Relaxed structures from a DFT study of gaseous GeF(OH)3; name: fluorotrihydroxygermane

They can include metastable forms and fragments. An ion may have rearranged or come apart. Learned potentials proposed many of the starting structures.

The neutral form of GeF(OH)3 (1 F, 1 Ge, 3 H and 3 O atoms, singlet), relaxed in ωB97X-D3(BJ):
8
pbc="F F F"
Ge 0.05 -0.106 -0.045
F -0.241 -1.725 -0.587
O -0.264 0.926 -1.417
H -0.108 0.488 -2.259
O -1.002 0.267 1.299
H -1.934 0.298 1.067
O 1.699 0.025 0.503
H 1.8 -0.172 1.439

The cation of GeF(OH)3 (1 F, 1 Ge, 3 H and 3 O atoms, charge +1, doublet), relaxed in ωB97X-D3(BJ):
8
pbc="F F F"
Ge -0.278 -0.312 0.02
F -0.644 -1.789 -0.692
O 0.212 0.947 -1.179
H 0.641 0.625 -1.997
O -1.234 0.329 1.268
H -2.029 -0.155 1.532
O 1.506 -0.197 0.254
H 1.827 0.551 0.795

The anion of GeF(OH)3 (1 F, 1 Ge, 3 H and 3 O atoms, charge -1, doublet), relaxed in ωB97X-D3(BJ):
8
pbc="F F F"
Ge 0.308 -0.431 -0.111
F -1.236 -1.34 -0.871
O 0.318 0.711 -1.524
H -0.401 0.395 -2.08
O -0.777 0.194 1.227
H -1.648 -0.158 1.025
O 1.855 0.225 0.714
H 1.582 0.405 1.62
